Relaxed point defects in YHf2N3 (P-3m1)

Each is one defect in a periodic cell, named by the atoms that it adds and removes. Nearby atoms may have rearranged, and its site needn't be the most stable one. Unless it was free, the lattice is the bulk crystal's, which may come from another functional.

One Hf vacancy (Hf17N27Y9), relaxed in r2SCAN:
53
Lattice="9.7859 0 0 -4.8929 8.4748 0 4.8929 2.8249 8.0901" pbc="T T T"
Y 4.893 2.817 0.008
Y -3.255 5.654 0.008
Y 3.255 5.654 0.008
Y 9.786 0.029 0.081
Y 1.605 2.81 0.081
Y 8.18 2.81 0.081
N 1.759 0.867 1.459
N 4.893 0.941 1.524
N 8.026 0.867 1.459
N 3.266 3.769 1.528
N 6.519 3.769 1.528
N 0 3.915 1.459
N -1.631 6.592 1.524
N 1.631 6.592 1.524
N 4.893 6.586 1.528
Hf 3.184 1.866 2.727
Hf 6.602 1.866 2.727
Hf 1.577 4.65 2.727
Hf 8.209 4.65 2.727
Hf 0 7.533 2.711
Hf 3.286 7.609 2.727
Hf 6.5 7.609 2.727
Hf 4.893 4.708 2.758
N 0 5.664 4.042
N -1.619 8.468 4.042
N 1.619 8.468 4.042
N 4.893 2.831 4.058
N 1.723 2.878 4.092
N 8.063 2.878 4.092
N 3.267 5.647 4.058
N 6.519 5.647 4.058
N 4.893 8.369 4.092
Hf 9.786 3.718 5.276
Hf 3.304 9.441 5.276
Hf 6.481 9.441 5.276
Hf 3.28 3.777 5.407
Hf 6.506 3.777 5.407
Hf 1.647 6.582 5.356
Hf 4.893 6.57 5.407
Hf 8.139 6.582 5.356
Hf 0 9.435 5.356
N 4.893 10.358 6.53
N 4.893 4.708 6.619
N 8.152 4.715 6.572
N 11.42 4.715 6.572
N 3.258 7.527 6.572
N 6.528 7.527 6.572
N 9.786 7.533 6.569
N 1.624 10.357 6.572
N 8.162 10.357 6.572
Y 8.178 2.811 8.038
Y 11.393 2.811 8.038
Y 4.893 8.502 8.038

One N vacancy (Hf18N26Y9), relaxed in r2SCAN:
53
Lattice="9.7859 0 0 -4.8929 8.4748 0 4.8929 2.8249 8.0901" pbc="T T T"
Y -1.623 2.825 0
Y 1.623 2.825 0
Y 4.893 2.825 0
Y -3.258 5.656 0
Y 3.258 5.656 0
Y -1.635 8.468 0
Y 1.635 8.468 0
Y 4.893 8.475 0.038
N 1.644 0.949 1.489
N 4.893 0.945 1.523
N 8.142 0.949 1.489
N 0 3.773 1.524
N 3.265 3.765 1.523
N 6.521 3.765 1.523
N -1.625 6.588 1.524
N 1.625 6.588 1.524
N 4.893 6.576 1.489
Hf 3.219 1.858 2.742
Hf 6.567 1.858 2.742
Hf 9.786 1.905 2.738
Hf 1.646 4.7 2.74
Hf 8.14 4.7 2.74
Hf 4.893 4.758 2.742
Hf 3.243 7.522 2.738
Hf 6.542 7.522 2.738
Hf 0 7.55 2.74
N 4.893 2.825 4.036
N 1.649 2.856 4.045
N 8.137 2.856 4.045
N 3.244 5.619 4.045
N 6.542 5.619 4.045
N -1.596 8.475 4.045
N 1.596 8.475 4.045
N 9.786 5.65 4.054
Hf 9.786 3.717 5.348
Hf 1.674 6.616 5.348
Hf 8.112 6.616 5.348
Hf 3.247 3.775 5.35
Hf 6.539 3.775 5.35
Hf 4.893 6.57 5.352
Hf 0 9.399 5.35
Hf 3.243 9.427 5.352
Hf 6.542 9.427 5.352
N 4.893 4.702 6.566
N 8.158 4.71 6.567
N 11.414 4.71 6.567
N 3.249 7.526 6.601
N 6.537 7.526 6.601
N 9.786 7.53 6.567
N 1.625 10.361 6.566
N 4.893 10.373 6.601
N 8.16 10.361 6.566
Y 4.893 8.475 8.052
